Relaxed structures from a DFT study of Zn at the (11-21)[1-100] symmetric tilt grain boundary in hcp Ru

They can include metastable forms and reference structures, such as a clean host or a free molecule. Learned potentials proposed many of the starting structures, and made any amorphous part.

A periodic cell (Ru159Zn), relaxed in r2SCAN with the first 28 atoms held:
160
Lattice="9.3673 0 0 -4.6836 8.9433 0 0 0 25.8807" pbc="T T T"
Ru 2.342 2.517 0
Ru 7.025 2.517 0
Ru 0 6.989 0
Ru 4.684 6.989 0
Ru 1.033 0.376 0.723
Ru 5.717 0.376 0.723
Ru -1.309 4.848 0.723
Ru 3.375 4.848 0.723
Ru 0.158 2.822 1.337
Ru 4.842 2.822 1.337
Ru -2.184 7.294 1.337
Ru 2.5 7.294 1.337
Ru 3.35 0.806 1.944
Ru 8.034 0.806 1.944
Ru 1.008 5.278 1.944
Ru 5.692 5.278 1.944
Ru 1.333 0.806 23.937
Ru 6.017 0.806 23.937
Ru -1.008 5.278 23.937
Ru 3.675 5.278 23.937
Ru -0.158 2.822 24.543
Ru 4.526 2.822 24.543
Ru -2.5 7.294 24.543
Ru 2.184 7.294 24.543
Ru 3.65 0.376 25.157
Ru 8.334 0.376 25.157
Ru 1.309 4.848 25.157
Ru 5.992 4.848 25.157
Ru 2.495 3.224 2.607
Ru 7.178 3.225 2.608
Ru 0.153 7.696 2.607
Ru 4.836 7.697 2.607
Ru -1.374 5.667 3.249
Ru 3.31 5.667 3.248
Ru 0.969 1.197 3.25
Ru 5.651 1.197 3.251
Ru 0.184 3.648 3.888
Ru 4.868 3.651 3.885
Ru -2.157 8.121 3.885
Ru 2.525 8.121 3.886
Ru 3.304 1.617 4.541
Ru 7.987 1.617 4.537
Ru 0.961 6.089 4.539
Ru 5.646 6.09 4.539
Ru 2.52 4.059 5.188
Ru 7.207 4.056 5.19
Ru 0.179 8.528 5.19
Ru 4.861 8.531 5.19
Ru 0.963 2.026 5.832
Ru 5.645 2.025 5.832
Ru -1.379 6.498 5.835
Ru 3.304 6.499 5.835
Ru 0.176 4.465 6.469
Ru 4.857 4.461 6.468
Ru -2.169 8.937 6.471
Ru 2.517 8.94 6.472
Ru 3.303 2.431 7.105
Ru 7.986 2.433 7.13
Ru 0.961 6.898 7.11
Ru 5.646 6.899 7.104
Ru 0.179 0.395 7.749
Ru 4.858 0.388 7.752
Ru -2.169 4.873 7.752
Ru 2.519 4.869 7.757
Ru 0.956 2.839 8.401
Ru 5.64 2.836 8.396
Ru -1.386 7.309 8.406
Ru 3.298 7.307 8.405
Ru 4.862 5.284 9.044
Ru 2.52 0.806 9.062
Ru 7.199 0.803 9.057
Ru 0.176 5.274 9.054
Ru -1.379 3.25 9.672
Ru 3.316 3.257 9.72
Ru -3.723 7.734 9.689
Ru 0.962 7.724 9.692
Ru 0.151 1.23 10.328
Ru 4.832 1.216 10.318
Ru -2.201 5.715 10.345
Ru 2.488 5.707 10.337
Ru 1.002 3.648 10.971
Ru 5.643 3.623 10.955
Ru -1.35 8.106 11.017
Ru 3.343 8.122 11.002
Ru 2.482 1.63 11.627
Ru 0.168 6.123 11.585
Ru 4.848 6.091 11.595
Ru 7.178 1.635 11.66
Ru 3.365 4.09 12.224
Ru -3.669 8.557 12.213
Ru 1.028 8.563 12.214
Zn -1.245 4.091 12.255
Ru 0.028 1.938 12.907
Ru 4.696 1.943 12.914
Ru -2.358 6.448 12.951
Ru 2.323 6.428 12.963
Ru 5.972 4.091 13.601
Ru 1.332 4.095 13.68
Ru -1.022 8.58 13.669
Ru 3.645 8.567 13.663
Ru 2.189 1.658 14.298
Ru 6.879 1.677 14.292
Ru -0.139 6.131 14.258
Ru 4.544 6.134 14.268
Ru -0.99 3.68 14.902
Ru 3.693 3.681 14.87
Ru -3.342 8.138 14.886
Ru 1.338 8.15 14.89
Ru -0.148 1.249 15.541
Ru 4.538 1.254 15.549
Ru -2.495 5.717 15.537
Ru 2.189 5.727 15.555
Ru 1.378 3.278 16.194
Ru 6.062 3.281 16.182
Ru -0.965 7.754 16.183
Ru 3.72 7.752 16.187
Ru 2.16 0.825 16.83
Ru 6.843 0.827 16.828
Ru -0.178 5.308 16.829
Ru 4.504 5.296 16.819
Ru -0.958 2.864 17.463
Ru 3.726 2.86 17.48
Ru -3.302 7.324 17.474
Ru 1.381 7.327 17.48
Ru -0.179 0.415 18.128
Ru 4.505 0.414 18.128
Ru -2.522 4.886 18.126
Ru 2.164 4.884 18.133
Ru 1.379 2.445 18.775
Ru 6.062 2.446 18.769
Ru -0.965 6.918 18.774
Ru 3.721 6.917 18.774
Ru 2.164 0.003 19.41
Ru 6.848 0.006 19.41
Ru -0.178 4.474 19.409
Ru 4.508 4.477 19.41
Ru -0.966 2.039 20.048
Ru 3.718 2.039 20.045
Ru -3.308 6.51 20.045
Ru 1.375 6.512 20.047
Ru 2.16 4.07 20.692
Ru 6.845 4.069 20.689
Ru -0.181 8.541 20.692
Ru 4.503 8.54 20.69
Ru 1.378 1.627 21.339
Ru 6.062 1.627 21.34
Ru -0.964 6.098 21.341
Ru 3.72 6.099 21.341
Ru -0.186 3.656 21.994
Ru 4.497 3.655 21.994
Ru -2.529 8.127 21.993
Ru 2.155 8.128 21.994
Ru 3.714 1.203 22.633
Ru 8.398 1.203 22.631
Ru 1.372 5.674 22.633
Ru 6.056 5.674 22.632
Ru 2.186 3.227 23.273
Ru 6.87 3.228 23.273
Ru -0.156 7.699 23.274
Ru 4.528 7.699 23.273

A periodic cell (Ru159Zn), relaxed in r2SCAN with the first 28 atoms held:
160
Lattice="9.3673 0 0 -4.6836 8.9433 0 0 0 25.8807" pbc="T T T"
Ru 2.342 2.517 0
Ru 7.025 2.517 0
Ru 0 6.989 0
Ru 4.684 6.989 0
Ru 1.033 0.376 0.723
Ru 5.717 0.376 0.723
Ru -1.309 4.848 0.723
Ru 3.375 4.848 0.723
Ru 0.158 2.822 1.337
Ru 4.842 2.822 1.337
Ru -2.184 7.294 1.337
Ru 2.5 7.294 1.337
Ru 3.35 0.806 1.944
Ru 8.034 0.806 1.944
Ru 1.008 5.278 1.944
Ru 5.692 5.278 1.944
Ru 1.333 0.806 23.937
Ru 6.017 0.806 23.937
Ru -1.008 5.278 23.937
Ru 3.675 5.278 23.937
Ru -0.158 2.822 24.543
Ru 4.526 2.822 24.543
Ru -2.5 7.294 24.543
Ru 2.184 7.294 24.543
Ru 3.65 0.376 25.157
Ru 8.334 0.376 25.157
Ru 1.309 4.848 25.157
Ru 5.992 4.848 25.157
Ru 2.499 3.23 2.607
Ru 7.182 3.23 2.607
Ru 0.157 7.703 2.609
Ru 4.841 7.703 2.608
Ru 0.973 1.205 3.25
Ru 5.656 1.207 3.248
Ru -1.369 5.678 3.248
Ru 3.314 5.679 3.248
Ru 0.192 3.661 3.886
Ru 4.874 3.662 3.886
Ru -2.151 8.133 3.886
Ru 2.533 8.132 3.888
Ru 3.31 1.631 4.54
Ru 7.996 1.633 4.538
Ru 0.969 6.103 4.54
Ru 5.654 6.104 4.541
Ru 2.531 4.076 5.189
Ru 7.215 4.077 5.19
Ru 0.19 8.547 5.19
Ru 4.872 8.549 5.189
Ru 0.972 2.048 5.833
Ru 5.66 2.044 5.832
Ru -1.369 6.521 5.835
Ru 3.317 6.52 5.833
Ru 2.529 0.018 6.487
Ru 7.212 0.018 6.466
Ru 0.189 4.483 6.473
Ru 4.87 4.486 6.469
Ru 3.322 2.457 7.104
Ru 8.001 2.455 7.11
Ru 0.977 6.917 7.108
Ru 5.657 6.927 7.106
Ru 4.876 0.424 7.749
Ru 0.191 0.428 7.755
Ru -2.148 4.891 7.754
Ru 2.536 4.896 7.752
Ru 0.978 2.863 8.408
Ru 5.658 2.875 8.396
Ru -1.367 7.335 8.402
Ru 3.311 7.338 8.409
Ru 2.537 0.834 9.029
Ru 4.881 5.327 9.05
Ru 7.211 0.841 9.076
Ru 0.194 5.311 9.054
Ru -1.354 3.298 9.695
Ru 3.331 3.318 9.696
Ru -3.702 7.768 9.692
Ru 0.982 7.759 9.69
Ru 0.16 1.26 10.325
Ru 4.867 1.253 10.307
Ru -2.185 5.736 10.336
Ru 2.508 5.723 10.348
Ru 1 3.715 10.976
Ru 5.688 3.686 10.985
Ru -1.339 8.14 11.027
Ru 3.345 8.157 11.004
Zn 2.473 1.68 11.599
Ru 7.185 1.682 11.589
Ru 0.161 6.151 11.598
Ru 4.848 6.168 11.601
Ru -1.281 4.119 12.239
Ru 3.431 4.152 12.239
Ru -3.625 8.59 12.231
Ru 1.039 8.584 12.219
Ru 4.657 1.946 12.928
Ru -0.107 1.947 13.008
Ru -2.357 6.42 12.954
Ru 2.303 6.435 12.965
Ru 1.3 4.058 13.626
Ru 5.984 4.072 13.648
Ru -1.046 8.542 13.667
Ru 3.65 8.531 13.673
Ru 6.858 1.615 14.246
Ru 2.162 1.601 14.255
Ru -0.155 6.088 14.273
Ru 4.515 6.077 14.272
Ru -1.014 3.64 14.902
Ru 3.663 3.624 14.884
Ru -3.365 8.109 14.885
Ru 1.326 8.115 14.893
Ru 4.503 1.216 15.547
Ru -2.513 5.689 15.549
Ru 2.171 5.683 15.537
Ru -0.181 1.213 15.559
Ru 1.358 3.245 16.177
Ru 6.043 3.24 16.175
Ru -0.98 7.713 16.188
Ru 3.7 7.709 16.189
Ru 2.144 0.797 16.811
Ru 6.824 0.797 16.83
Ru -0.196 5.263 16.83
Ru 4.487 5.261 16.824
Ru -0.978 2.826 17.483
Ru 3.708 2.826 17.477
Ru -3.318 7.299 17.481
Ru 1.367 7.297 17.476
Ru -0.196 0.384 18.132
Ru 4.489 0.385 18.127
Ru -2.536 4.858 18.127
Ru 2.149 4.856 18.127
Ru 1.366 2.418 18.768
Ru 6.047 2.421 18.772
Ru -0.978 6.892 18.772
Ru 3.707 6.889 18.773
Ru -0.189 4.454 19.41
Ru 4.495 4.453 19.408
Ru -2.531 8.927 19.409
Ru 2.153 8.925 19.407
Ru -0.976 2.02 20.048
Ru 3.707 2.019 20.046
Ru -3.318 6.491 20.045
Ru 1.365 6.491 20.046
Ru 2.152 4.052 20.69
Ru 6.836 4.052 20.691
Ru -0.19 8.524 20.69
Ru 4.493 8.523 20.69
Ru 1.37 1.613 21.34
Ru 6.055 1.612 21.34
Ru -0.97 6.084 21.342
Ru 3.713 6.083 21.341
Ru -0.192 3.645 21.994
Ru 4.492 3.644 21.993
Ru -2.534 8.116 21.993
Ru 2.15 8.116 21.994
Ru 3.709 1.194 22.632
Ru 8.392 1.194 22.632
Ru 1.367 5.665 22.632
Ru 6.05 5.666 22.632
Ru 2.184 3.222 23.272
Ru 6.868 3.223 23.273
Ru -0.158 7.694 23.273
Ru 4.526 7.694 23.273

A periodic cell (Ru159Zn), relaxed in r2SCAN with the first 28 atoms held:
160
Lattice="9.3673 0 0 -4.6836 8.9433 0 0 0 25.8807" pbc="T T T"
Ru 2.342 2.517 0
Ru 7.025 2.517 0
Ru 0 6.989 0
Ru 4.684 6.989 0
Ru 1.033 0.376 0.723
Ru 5.717 0.376 0.723
Ru -1.309 4.848 0.723
Ru 3.375 4.848 0.723
Ru 0.158 2.822 1.337
Ru 4.842 2.822 1.337
Ru -2.184 7.294 1.337
Ru 2.5 7.294 1.337
Ru 3.35 0.806 1.944
Ru 8.034 0.806 1.944
Ru 1.008 5.278 1.944
Ru 5.692 5.278 1.944
Ru 1.333 0.806 23.937
Ru 6.017 0.806 23.937
Ru -1.008 5.278 23.937
Ru 3.675 5.278 23.937
Ru -0.158 2.822 24.543
Ru 4.526 2.822 24.543
Ru -2.5 7.294 24.543
Ru 2.184 7.294 24.543
Ru 3.65 0.376 25.157
Ru 8.334 0.376 25.157
Ru 1.309 4.848 25.157
Ru 5.992 4.848 25.157
Ru 2.5 3.227 2.607
Ru 7.183 3.227 2.608
Ru 0.158 7.699 2.607
Ru 4.842 7.698 2.608
Ru 0.976 1.2 3.248
Ru 5.659 1.199 3.248
Ru -1.367 5.671 3.249
Ru 3.316 5.671 3.248
Ru 0.194 3.653 3.886
Ru 4.877 3.653 3.887
Ru -2.147 8.125 3.889
Ru 2.536 8.126 3.887
Ru 3.316 1.623 4.539
Ru 8.001 1.621 4.541
Ru 0.974 6.094 4.538
Ru 5.659 6.093 4.539
Ru 2.536 4.065 5.189
Ru 7.22 4.064 5.191
Ru 0.195 8.535 5.191
Ru 4.878 8.535 5.187
Ru 0.979 2.03 5.833
Ru 5.665 2.033 5.834
Ru -1.362 6.503 5.835
Ru 3.323 6.505 5.834
Ru 7.221 0.001 6.472
Ru 0.194 4.472 6.47
Ru 4.878 4.471 6.471
Ru -2.146 8.942 6.469
Ru 3.327 2.433 7.106
Ru 8.009 2.438 7.109
Ru 0.985 6.91 7.107
Ru 5.667 6.911 7.11
Ru 2.542 4.876 7.747
Ru 0.206 0.411 7.77
Ru 4.887 0.406 7.752
Ru -2.141 4.875 7.758
Ru 5.67 2.845 8.407
Ru 0.987 2.855 8.396
Ru -1.358 7.314 8.402
Ru 3.325 7.316 8.398
Ru 2.553 0.813 9.052
Ru 7.237 0.817 9.054
Ru 0.203 5.295 9.055
Ru 4.895 5.287 9.057
Ru -1.351 3.264 9.705
Ru 3.336 3.275 9.682
Ru -3.687 7.737 9.702
Ru 0.994 7.742 9.7
Ru 0.184 1.24 10.307
Ru -2.164 5.704 10.339
Ru 2.51 5.717 10.325
Ru 4.862 1.242 10.357
Ru 1.037 3.674 10.985
Ru 5.714 3.662 11.004
Ru -1.315 8.117 10.983
Ru 3.365 8.142 10.986
Ru 2.558 1.63 11.567
Ru 7.201 1.631 11.617
Ru 0.201 6.101 11.616
Ru 4.847 6.115 11.604
Ru -1.297 4.111 12.234
Ru 3.38 4.095 12.211
Ru -3.618 8.59 12.27
Ru 1.064 8.562 12.256
Zn -0.003 1.966 12.94
Ru 4.683 1.965 12.939
Ru 2.382 6.434 12.923
Ru -2.382 6.435 12.953
Ru 1.292 4.113 13.645
Ru -1.068 8.563 13.624
Ru 3.614 8.59 13.61
Ru 5.982 4.097 13.668
Ru 2.163 1.632 14.262
Ru 6.806 1.631 14.313
Ru -0.206 6.102 14.266
Ru 4.516 6.117 14.278
Ru -1.039 3.674 14.895
Ru 3.651 3.664 14.876
Ru -3.366 8.143 14.895
Ru 1.314 8.119 14.897
Ru 4.503 1.242 15.523
Ru 2.162 5.704 15.541
Ru -0.186 1.241 15.574
Ru -2.511 5.717 15.555
Ru 1.349 3.266 16.175
Ru 6.03 3.277 16.198
Ru -0.996 7.744 16.182
Ru 3.685 7.738 16.178
Ru 2.128 0.818 16.825
Ru 6.812 0.814 16.828
Ru -0.205 5.294 16.825
Ru 4.47 5.287 16.823
Ru 3.695 2.845 17.473
Ru -0.989 2.855 17.483
Ru -3.328 7.317 17.481
Ru 1.355 7.314 17.478
Ru -0.207 0.411 18.11
Ru 4.479 0.407 18.13
Ru -2.544 4.876 18.134
Ru 2.141 4.875 18.122
Ru 1.357 2.439 18.771
Ru 6.039 2.435 18.774
Ru -0.987 6.912 18.773
Ru 3.699 6.912 18.771
Ru 2.145 0 19.407
Ru -0.196 4.471 19.41
Ru 4.487 4.47 19.409
Ru 2.145 8.94 19.411
Ru -0.982 2.031 20.047
Ru 3.7 2.034 20.046
Ru -3.325 6.507 20.046
Ru 1.359 6.504 20.045
Ru 2.145 4.065 20.69
Ru 6.83 4.066 20.692
Ru -0.196 8.536 20.689
Ru 4.487 8.536 20.694
Ru 1.365 1.622 21.339
Ru 6.05 1.624 21.341
Ru -0.976 6.095 21.342
Ru 3.708 6.093 21.34
Ru -0.196 3.652 21.994
Ru 4.488 3.652 21.993
Ru -2.538 8.126 21.992
Ru 2.146 8.124 21.99
Ru 3.707 1.2 22.632
Ru 8.39 1.201 22.632
Ru 1.365 5.672 22.632
Ru 6.049 5.672 22.633
Ru 2.182 3.227 23.273
Ru 6.864 3.227 23.273
Ru -0.161 7.698 23.273
Ru 4.523 7.698 23.272

A periodic cell (Ru159Zn), relaxed in r2SCAN with the first 28 atoms held:
160
Lattice="9.3673 0 0 -4.6836 8.9433 0 0 0 25.8807" pbc="T T T"
Ru 2.342 2.517 0
Ru 7.025 2.517 0
Ru 0 6.989 0
Ru 4.684 6.989 0
Ru 1.033 0.376 0.723
Ru 5.717 0.376 0.723
Ru -1.309 4.848 0.723
Ru 3.375 4.848 0.723
Ru 0.158 2.822 1.337
Ru 4.842 2.822 1.337
Ru -2.184 7.294 1.337
Ru 2.5 7.294 1.337
Ru 3.35 0.806 1.944
Ru 8.034 0.806 1.944
Ru 1.008 5.278 1.944
Ru 5.692 5.278 1.944
Ru 1.333 0.806 23.937
Ru 6.017 0.806 23.937
Ru -1.008 5.278 23.937
Ru 3.675 5.278 23.937
Ru -0.158 2.822 24.543
Ru 4.526 2.822 24.543
Ru -2.5 7.294 24.543
Ru 2.184 7.294 24.543
Ru 3.65 0.376 25.157
Ru 8.334 0.376 25.157
Ru 1.309 4.848 25.157
Ru 5.992 4.848 25.157
Ru 2.497 3.233 2.607
Ru 7.182 3.234 2.606
Ru 0.156 7.707 2.606
Ru 4.839 7.706 2.606
Ru 0.969 1.211 3.248
Ru 5.653 1.209 3.25
Ru -1.371 5.683 3.249
Ru 3.311 5.682 3.249
Ru 0.189 3.665 3.886
Ru 4.871 3.668 3.885
Ru -2.154 8.139 3.888
Ru 2.531 8.139 3.888
Ru 3.308 1.641 4.539
Ru 7.99 1.64 4.539
Ru 0.966 6.111 4.537
Ru 5.649 6.112 4.538
Ru 2.528 4.087 5.191
Ru 7.209 4.083 5.189
Ru 0.184 8.559 5.188
Ru 4.869 8.559 5.189
Ru 0.969 2.06 5.847
Ru 5.654 2.058 5.83
Ru -1.373 6.529 5.833
Ru 3.31 6.525 5.839
Ru 2.524 0.029 6.469
Ru 7.206 0.019 6.47
Ru 0.177 4.501 6.464
Ru 4.865 4.498 6.469
Ru 3.312 2.471 7.111
Ru 7.993 2.469 7.106
Ru 0.969 6.939 7.101
Ru 5.65 6.933 7.106
Ru 0.183 0.436 7.75
Ru -2.159 4.917 7.745
Ru 4.872 0.436 7.756
Ru 2.525 4.905 7.761
Ru 0.968 2.879 8.383
Ru 5.655 2.882 8.423
Ru -1.38 7.368 8.401
Ru 3.308 7.351 8.409
Ru 0.188 5.358 9.04
Ru 2.533 0.86 9.06
Ru 7.212 0.852 9.055
Ru 4.873 5.332 9.055
Ru -1.378 3.311 9.666
Ru 3.327 3.313 9.692
Ru -3.702 7.791 9.679
Ru 0.972 7.774 9.696
Ru 0.154 1.259 10.35
Ru 4.84 1.279 10.34
Ru -2.185 5.76 10.335
Ru 2.498 5.772 10.338
Zn 1.007 3.703 10.975
Ru 5.701 3.708 10.986
Ru -1.34 8.192 11.005
Ru 3.343 8.176 11.001
Ru 2.501 1.698 11.603
Ru 7.211 1.69 11.577
Ru 0.137 6.195 11.578
Ru 4.858 6.191 11.573
Ru -1.253 4.123 12.245
Ru -3.633 8.614 12.235
Ru 1.058 8.615 12.232
Ru 3.534 4.166 12.316
Ru -0.049 1.927 12.989
Ru 4.634 1.935 12.985
Ru -2.388 6.43 12.965
Ru 2.293 6.425 12.953
Ru 1.344 4.018 13.621
Ru 5.98 4.049 13.619
Ru -1.017 8.515 13.678
Ru 3.649 8.517 13.672
Ru -0.147 6.043 14.246
Ru 2.192 1.582 14.263
Ru 6.867 1.599 14.259
Ru 4.519 6.057 14.262
Ru -0.988 3.618 14.893
Ru 3.684 3.614 14.906
Ru -3.354 8.089 14.894
Ru 1.329 8.088 14.888
Ru -2.508 5.666 15.531
Ru 2.174 5.667 15.535
Ru -0.168 1.194 15.556
Ru 4.523 1.194 15.56
Ru 1.366 3.225 16.169
Ru 6.059 3.227 16.184
Ru -0.972 7.689 16.181
Ru 3.709 7.687 16.188
Ru 2.153 0.78 16.832
Ru 6.837 0.778 16.827
Ru -0.191 5.248 16.825
Ru 4.496 5.245 16.829
Ru -0.967 2.811 17.48
Ru 3.719 2.809 17.487
Ru -3.309 7.282 17.477
Ru 1.373 7.281 17.477
Ru -0.184 0.37 18.128
Ru 4.498 0.368 18.131
Ru -2.526 4.845 18.128
Ru 2.156 4.842 18.124
Ru 1.371 2.409 18.771
Ru 6.055 2.408 18.769
Ru -0.971 6.877 18.773
Ru 3.713 6.878 18.773
Ru -0.182 4.443 19.407
Ru 4.501 4.444 19.409
Ru -2.525 8.914 19.408
Ru 2.159 8.914 19.408
Ru -0.971 2.01 20.046
Ru 3.713 2.009 20.046
Ru -3.313 6.482 20.046
Ru 1.371 6.481 20.046
Ru 2.156 4.044 20.69
Ru 6.839 4.043 20.691
Ru -0.186 8.514 20.692
Ru 4.498 8.515 20.693
Ru 1.375 1.605 21.342
Ru 6.058 1.605 21.342
Ru -0.967 6.076 21.341
Ru 3.716 6.077 21.341
Ru -0.188 3.639 21.993
Ru 4.496 3.638 21.994
Ru -2.529 8.11 21.994
Ru 2.153 8.11 21.994
Ru 3.711 1.19 22.632
Ru 8.394 1.19 22.631
Ru 1.369 5.661 22.631
Ru 6.053 5.661 22.632
Ru 2.186 3.219 23.272
Ru 6.87 3.22 23.272
Ru -0.156 7.691 23.272
Ru 4.527 7.691 23.272

A periodic cell (Ru159Zn), relaxed in r2SCAN with the first 28 atoms held:
160
Lattice="9.3673 0 0 -4.6836 8.9433 0 0 0 25.8807" pbc="T T T"
Ru 2.342 2.517 0
Ru 7.025 2.517 0
Ru 0 6.989 0
Ru 4.684 6.989 0
Ru 1.033 0.376 0.723
Ru 5.717 0.376 0.723
Ru -1.309 4.848 0.723
Ru 3.375 4.848 0.723
Ru 0.158 2.822 1.337
Ru 4.842 2.822 1.337
Ru -2.184 7.294 1.337
Ru 2.5 7.294 1.337
Ru 3.35 0.806 1.944
Ru 8.034 0.806 1.944
Ru 1.008 5.278 1.944
Ru 5.692 5.278 1.944
Ru 1.333 0.806 23.937
Ru 6.017 0.806 23.937
Ru -1.008 5.278 23.937
Ru 3.675 5.278 23.937
Ru -0.158 2.822 24.543
Ru 4.526 2.822 24.543
Ru -2.5 7.294 24.543
Ru 2.184 7.294 24.543
Ru 3.65 0.376 25.157
Ru 8.334 0.376 25.157
Ru 1.309 4.848 25.157
Ru 5.992 4.848 25.157
Ru 2.497 3.229 2.607
Ru 7.182 3.229 2.606
Ru 0.156 7.699 2.608
Ru 4.84 7.7 2.606
Ru 0.972 1.2 3.248
Ru 5.657 1.202 3.247
Ru -1.37 5.674 3.249
Ru 3.314 5.673 3.249
Ru 0.189 3.654 3.885
Ru 4.873 3.657 3.884
Ru -2.151 8.128 3.887
Ru 2.532 8.129 3.884
Ru 3.311 1.623 4.537
Ru 7.992 1.628 4.539
Ru 0.969 6.099 4.536
Ru 5.651 6.099 4.538
Ru 2.529 4.067 5.188
Ru 7.214 4.066 5.191
Ru 0.185 8.543 5.187
Ru 4.87 8.542 5.205
Ru 0.974 2.039 5.833
Ru 5.656 2.041 5.832
Ru -1.369 6.5 5.836
Ru 3.313 6.512 5.833
Ru 2.528 0.007 6.468
Ru 7.209 0.009 6.467
Ru 0.184 4.478 6.465
Ru 4.869 4.471 6.47
Ru 3.316 2.445 7.102
Ru 7.998 2.436 7.112
Ru 0.973 6.915 7.109
Ru 5.659 6.913 7.106
Ru 0.184 0.407 7.743
Ru -2.155 4.885 7.749
Ru 2.535 4.892 7.746
Ru 4.874 0.407 7.768
Ru 0.973 2.885 8.39
Ru 5.651 2.857 8.4
Ru -1.367 7.321 8.397
Ru 3.312 7.32 8.405
Ru 2.548 0.819 9.038
Ru 7.212 0.825 9.046
Ru 4.87 5.294 9.049
Ru 0.198 5.282 9.062
Ru -1.363 3.308 9.688
Ru 3.306 3.276 9.691
Ru -3.704 7.72 9.708
Ru 0.979 7.746 9.694
Ru 4.83 1.249 10.332
Zn 0.166 1.257 10.329
Ru -2.184 5.721 10.331
Ru 2.505 5.721 10.335
Ru 1.018 3.701 10.989
Ru 5.685 3.679 10.983
Ru -1.339 8.131 10.991
Ru 3.348 8.115 11.007
Ru 2.517 1.629 11.607
Ru 7.128 1.68 11.623
Ru 0.159 6.138 11.606
Ru 4.849 6.138 11.608
Ru -1.302 4.12 12.218
Ru 3.384 4.095 12.222
Ru -3.633 8.577 12.24
Ru 1.052 8.566 12.228
Ru 4.731 1.954 12.887
Ru -2.347 6.431 12.949
Ru 2.345 6.421 12.938
Ru -0.087 1.943 12.973
Ru 1.291 4.074 13.639
Ru 5.987 4.092 13.659
Ru 3.63 8.544 13.668
Ru -1.032 8.574 13.654
Ru 2.138 1.627 14.27
Ru 6.864 1.638 14.292
Ru -0.168 6.107 14.277
Ru 4.521 6.107 14.285
Ru 3.666 3.644 14.872
Ru -1.013 3.658 14.897
Ru -3.351 8.12 14.886
Ru 1.321 8.127 14.888
Ru -0.155 1.237 15.542
Ru 2.179 5.699 15.537
Ru 4.51 1.235 15.553
Ru -2.499 5.705 15.552
Ru 1.363 3.263 16.186
Ru 6.042 3.26 16.185
Ru -0.979 7.734 16.188
Ru 3.705 7.732 16.191
Ru 2.145 0.807 16.82
Ru 6.821 0.808 16.83
Ru -0.193 5.283 16.83
Ru 4.486 5.278 16.826
Ru -0.973 2.838 17.477
Ru 3.709 2.843 17.481
Ru -3.317 7.311 17.479
Ru 1.371 7.309 17.478
Ru -0.193 0.398 18.132
Ru 4.493 0.399 18.125
Ru -2.533 4.87 18.13
Ru 2.153 4.868 18.129
Ru 1.366 2.431 18.771
Ru 6.05 2.432 18.774
Ru -0.975 6.904 18.774
Ru 3.709 6.902 18.774
Ru -0.187 4.464 19.41
Ru 4.498 4.464 19.411
Ru -2.53 8.936 19.41
Ru 2.155 8.935 19.409
Ru -0.976 2.029 20.048
Ru 3.709 2.027 20.045
Ru -3.316 6.5 20.048
Ru 1.367 6.5 20.047
Ru 2.153 4.06 20.691
Ru 6.837 4.06 20.692
Ru -0.189 8.532 20.692
Ru 4.494 8.531 20.692
Ru 1.372 1.619 21.341
Ru 6.056 1.618 21.341
Ru -0.969 6.091 21.341
Ru 3.714 6.09 21.342
Ru -0.191 3.65 21.994
Ru 4.493 3.649 21.993
Ru -2.532 8.122 21.993
Ru 2.151 8.121 21.995
Ru 3.71 1.198 22.632
Ru 8.393 1.198 22.633
Ru 1.368 5.669 22.633
Ru 6.052 5.67 22.632
Ru 2.184 3.224 23.273
Ru 6.867 3.225 23.273
Ru -0.158 7.696 23.273
Ru 4.526 7.697 23.273
